Relaxed surfaces of MgHgZn2S4 (I-42m)

Miller indices refer to the conventional cell with roughly a = 5.6 Å, c = 11.4 Å. A slab's termination, or an adsorbate's site, needn't be the most stable one. Unless it was free, the lattice is the bulk crystal's, which may come from another functional.

A (001) slab with Hg2S4Zn2 beyond the crystal's formula (Hg3MgS8Zn4), relaxed in r2SCAN+rVV10:
16
Lattice="5.5188 0 0 0 5.5188 0 0 0 25.6142" pbc="T T F"
Hg 0 0 8.256
S 1.617 1.617 8.608
S 3.902 3.902 8.608
Zn 2.759 0 9.952
Zn 0 2.759 9.952
S 4.199 1.32 11.271
S 1.32 4.199 11.271
Mg 0 0 12.807
Hg 2.759 2.759 12.807
S 1.32 1.32 14.343
S 4.199 4.199 14.343
Zn 2.759 0 15.663
Zn 0 2.759 15.663
S 3.902 1.617 17.006
S 1.617 3.902 17.006
Hg 0 0 17.358

A (001) slab with Hg4S10Zn4 beyond the crystal's formula (Hg6Mg2S18Zn8), relaxed in r2SCAN+rVV10:
34
Lattice="5.5188 0 0 0 11.0375 0 0 0 28.6783" pbc="T T F"
S 3.991 1.426 8.387
Hg 2.391 2.988 9.013
Hg 2.622 8.273 9.758
S 4.243 6.656 10.106
S 0.984 9.881 10.071
S 0.995 4.406 10.192
S 4.309 1.053 10.422
Zn 5.436 2.823 11.52
Zn 2.665 5.509 11.471
Zn 5.367 8.279 11.455
Zn 2.48 11.006 11.49
S 1.285 1.437 12.84
S 3.948 4.089 12.805
S 1.302 6.963 12.777
S 3.913 9.591 12.785
Mg 2.641 2.759 14.339
Hg 5.359 5.567 14.33
Mg 2.606 8.278 14.339
Hg 5.359 10.989 14.348
S 1.285 4.081 15.839
S 3.948 1.43 15.873
S 3.913 6.966 15.893
S 1.302 9.593 15.902
Zn 2.665 0.01 17.208
Zn 5.436 2.695 17.158
Zn 2.48 5.55 17.188
Zn 5.367 8.277 17.223
S 4.309 4.466 18.257
S 0.995 1.113 18.486
S 0.984 6.676 18.607
S 4.243 9.9 18.573
Hg 2.622 8.283 18.92
Hg 2.391 2.531 19.666
S 3.991 4.092 20.291

A (001) slab with Hg2S4 beyond the crystal's formula (Hg6Mg4S20Zn8), relaxed in r2SCAN+rVV10:
38
Lattice="5.5188 0 0 0 11.0375 0 0 0 28.6783" pbc="T T F"
S 3.49 4.769 7.345
S 2.028 6.269 7.345
Mg 0 5.519 8.669
Hg 3.093 3.042 9.197
Hg 2.426 7.996 9.197
S 4.305 1.195 10.088
S 1.214 9.842 10.088
S 1.191 4.209 10.326
S 4.328 6.829 10.326
Zn 2.759 0 11.389
Zn 5.449 2.606 11.537
Zn 0.069 8.431 11.537
Zn 2.759 5.519 11.575
S 1.441 1.381 12.795
S 4.069 4.044 12.814
S 1.45 6.993 12.814
S 4.078 9.657 12.795
Mg 2.698 2.759 14.339
Hg 0 5.519 14.299
Mg 2.821 8.278 14.339
Hg 0 0 14.38
S 4.069 1.474 15.864
S 1.441 4.138 15.883
S 4.078 6.9 15.883
S 1.45 9.563 15.864
Zn 2.759 0 17.103
Zn 5.449 2.912 17.141
Zn 0.069 8.125 17.141
Zn 2.759 5.519 17.29
S 1.191 1.31 18.352
S 4.328 9.728 18.352
S 4.305 4.324 18.591
S 1.214 6.714 18.591
Hg 3.093 2.477 19.482
Hg 2.426 8.56 19.482
Mg 0 0 20.009
S 3.49 0.75 21.333
S 2.028 10.288 21.333

A (001) slab with S10Zn4 beyond the crystal's formula (Hg2Mg2S18Zn8), relaxed in r2SCAN+rVV10:
30
Lattice="5.5188 0 0 0 11.0375 0 0 0 28.6783" pbc="T T F"
S 5.422 5.518 9.197
S 4.651 0.737 10.275
S 1.15 4.236 10.263
S 4.176 6.801 10.263
S 0.675 10.301 10.275
Zn 2.664 0 11.541
Zn 5.483 2.6 11.507
Zn 2.663 5.519 11.488
Zn 5.362 8.439 11.506
S 4.023 4.02 12.708
S 1.303 7.018 12.708
S 1.424 1.433 12.904
S 3.903 9.604 12.904
Mg 2.791 2.759 14.339
Hg 5.423 5.519 14.258
Mg 2.535 8.278 14.339
Hg 5.423 0 14.421
S 1.424 4.085 15.774
S 3.903 6.952 15.774
S 4.023 1.499 15.97
S 1.303 9.538 15.97
Zn 2.664 5.519 17.138
Zn 2.663 0 17.191
Zn 5.483 2.919 17.172
Zn 5.362 8.117 17.173
S 1.15 1.283 18.415
S 4.651 4.782 18.403
S 0.675 6.255 18.403
S 4.176 9.755 18.415
S 5.422 0.001 19.481
